Relaxed structures from a DFT study of Rh (Fm-3m); under a constant hydrostatic pressure of 4 GPa, in shear on (111) along [11-2]

They can include metastable forms, forms that only their symmetry keeps from distorting, and reference structures, such as a clean host or a free molecule. Many lattices were held, and may come from another functional.

The crystal (Rh), relaxed in r2SCAN with the lattice free, under a hydrostatic pressure of 4 GPa:
{"group": "Fm-3m", "cell": {"a": 3.783}, "sites": [["Rh", "4a", 0, 0, 0]]}

The crystal (Rh), relaxed in r2SCAN with its shear strain held at 1.4% and its other strains free, under a hydrostatic pressure of 4 GPa:
{"group": "C2/m", "cell": {"a": 4.613, "b": 2.678, "c": 2.692, "beta": 125.52}, "sites": [["Rh", "2a", 0, 0, 0]]}

The crystal (Rh), relaxed in r2SCAN with its shear strain held at 3.5% and its other strains free, under a hydrostatic pressure of 4 GPa:
{"group": "C2/m", "cell": {"a": 4.587, "b": 2.684, "c": 2.718, "beta": 125.95}, "sites": [["Rh", "2a", 0, 0, 0]]}

The crystal (Rh), relaxed in r2SCAN with its shear strain held at 7% and its other strains free, under a hydrostatic pressure of 4 GPa:
{"group": "C2/m", "cell": {"a": 4.552, "b": 2.691, "c": 2.765, "beta": 126.78}, "sites": [["Rh", "2a", 0, 0, 0]]}

The crystal (Rh), relaxed in r2SCAN with its shear strain held at 10.5% and its other strains free, under a hydrostatic pressure of 4 GPa:
{"group": "C2/m", "cell": {"a": 4.531, "b": 2.695, "c": 2.817, "beta": 127.73}, "sites": [["Rh", "2a", 0, 0, 0]]}

The crystal (Rh), relaxed in r2SCAN with its shear strain held at 17.5% and its other strains free, under a hydrostatic pressure of 4 GPa:
{"group": "C2/m", "cell": {"a": 4.53, "b": 2.684, "c": 2.936, "beta": 129.86}, "sites": [["Rh", "2a", 0, 0, 0]]}

The crystal (Rh), relaxed in r2SCAN with its shear strain held at 12.25% and its other strains free, under a hydrostatic pressure of 4 GPa:
{"group": "C2/m", "cell": {"a": 4.526, "b": 2.694, "c": 2.845, "beta": 128.24}, "sites": [["Rh", "2a", 0, 0, 0]]}

The crystal (Rh), relaxed in r2SCAN with its shear strain held at 14% and its other strains free, under a hydrostatic pressure of 4 GPa:
{"group": "C2/m", "cell": {"a": 4.525, "b": 2.691, "c": 2.875, "beta": 128.77}, "sites": [["Rh", "2a", 0, 0, 0]]}

The crystal (Rh), relaxed in PBEsol with the lattice free, under a hydrostatic pressure of 4 GPa:
{"group": "Fm-3m", "cell": {"a": 3.764}, "sites": [["Rh", "4a", 0, 0, 0]]}

The crystal (Rh), relaxed in PBEsol with its shear strain held at 1.4% and its other strains free, under a hydrostatic pressure of 4 GPa:
{"group": "C2/m", "cell": {"a": 4.589, "b": 2.665, "c": 2.678, "beta": 125.52}, "sites": [["Rh", "2a", 0, 0, 0]]}

The crystal (Rh), relaxed in PBEsol with its shear strain held at 3.5% and its other strains free, under a hydrostatic pressure of 4 GPa:
{"group": "C2/m", "cell": {"a": 4.563, "b": 2.671, "c": 2.704, "beta": 125.95}, "sites": [["Rh", "2a", 0, 0, 0]]}

The crystal (Rh), relaxed in PBEsol with its shear strain held at 7% and its other strains free, under a hydrostatic pressure of 4 GPa:
{"group": "C2/m", "cell": {"a": 4.528, "b": 2.678, "c": 2.751, "beta": 126.78}, "sites": [["Rh", "2a", 0, 0, 0]]}

The crystal (Rh), relaxed in PBEsol with its shear strain held at 10.5% and its other strains free, under a hydrostatic pressure of 4 GPa:
{"group": "C2/m", "cell": {"a": 4.506, "b": 2.683, "c": 2.802, "beta": 127.72}, "sites": [["Rh", "2a", 0, 0, 0]]}

The crystal (Rh), relaxed in PBEsol with its shear strain held at 14% and its other strains free, under a hydrostatic pressure of 4 GPa:
{"group": "C2/m", "cell": {"a": 4.497, "b": 2.682, "c": 2.858, "beta": 128.75}, "sites": [["Rh", "2a", 0, 0, 0]]}

The crystal (Rh), relaxed in PBEsol with its shear strain held at 17.5% and its other strains free, under a hydrostatic pressure of 4 GPa:
{"group": "C2/m", "cell": {"a": 4.501, "b": 2.676, "c": 2.918, "beta": 129.84}, "sites": [["Rh", "2a", 0, 0, 0]]}

The crystal (Rh), relaxed in PBEsol with its shear strain held at 21% and its other strains free, under a hydrostatic pressure of 4 GPa:
{"group": "C2/m", "cell": {"a": 4.513, "b": 2.665, "c": 2.981, "beta": 130.93}, "sites": [["Rh", "2a", 0, 0, 0]]}

The crystal (Rh), relaxed in PBEsol with its shear strain held at 12.25% and its other strains free, under a hydrostatic pressure of 4 GPa:
{"group": "C2/m", "cell": {"a": 4.5, "b": 2.683, "c": 2.829, "beta": 128.23}, "sites": [["Rh", "2a", 0, 0, 0]]}

The crystal (Rh), relaxed in PBEsol with its shear strain held at 15.66% and its other strains free, under a hydrostatic pressure of 4 GPa:
{"group": "C2/m", "cell": {"a": 4.498, "b": 2.679, "c": 2.886, "beta": 129.26}, "sites": [["Rh", "2a", 0, 0, 0]]}

The crystal (Rh), relaxed in RPBE with the lattice free, under a hydrostatic pressure of 4 GPa:
{"group": "Fm-3m", "cell": {"a": 3.833}, "sites": [["Rh", "4a", 0, 0, 0]]}

The crystal (Rh), relaxed in RPBE with its shear strain held at 1.4% and its other strains free, under a hydrostatic pressure of 4 GPa:
{"group": "C2/m", "cell": {"a": 4.674, "b": 2.714, "c": 2.727, "beta": 125.52}, "sites": [["Rh", "2a", 0, 0, 0]]}

The crystal (Rh), relaxed in RPBE with its shear strain held at 3.5% and its other strains free, under a hydrostatic pressure of 4 GPa:
{"group": "C2/m", "cell": {"a": 4.647, "b": 2.719, "c": 2.754, "beta": 125.95}, "sites": [["Rh", "2a", 0, 0, 0]]}

The crystal (Rh), relaxed in RPBE with its shear strain held at 7% and its other strains free, under a hydrostatic pressure of 4 GPa:
{"group": "C2/m", "cell": {"a": 4.612, "b": 2.727, "c": 2.802, "beta": 126.78}, "sites": [["Rh", "2a", 0, 0, 0]]}

The crystal (Rh), relaxed in RPBE with its shear strain held at 10.5% and its other strains free, under a hydrostatic pressure of 4 GPa:
{"group": "C2/m", "cell": {"a": 4.59, "b": 2.731, "c": 2.854, "beta": 127.73}, "sites": [["Rh", "2a", 0, 0, 0]]}

The crystal (Rh), relaxed in RPBE with its shear strain held at 14% and its other strains free, under a hydrostatic pressure of 4 GPa:
{"group": "C2/m", "cell": {"a": 4.583, "b": 2.729, "c": 2.912, "beta": 128.76}, "sites": [["Rh", "2a", 0, 0, 0]]}

The crystal (Rh), relaxed in RPBE with its shear strain held at 17.5% and its other strains free, under a hydrostatic pressure of 4 GPa:
{"group": "C2/m", "cell": {"a": 4.588, "b": 2.722, "c": 2.974, "beta": 129.85}, "sites": [["Rh", "2a", 0, 0, 0]]}

The crystal (Rh), relaxed in RPBE with its shear strain held at 21% and its other strains free, under a hydrostatic pressure of 4 GPa:
{"group": "C2/m", "cell": {"a": 4.601, "b": 2.711, "c": 3.039, "beta": 130.94}, "sites": [["Rh", "2a", 0, 0, 0]]}

The crystal (Rh), relaxed in RPBE with its shear strain held at 12.25% and its other strains free, under a hydrostatic pressure of 4 GPa:
{"group": "C2/m", "cell": {"a": 4.585, "b": 2.731, "c": 2.883, "beta": 128.23}, "sites": [["Rh", "2a", 0, 0, 0]]}

The crystal (Rh), relaxed in RPBE with its shear strain held at 15.29% and its other strains free, under a hydrostatic pressure of 4 GPa:
{"group": "C2/m", "cell": {"a": 4.584, "b": 2.727, "c": 2.935, "beta": 129.16}, "sites": [["Rh", "2a", 0, 0, 0]]}
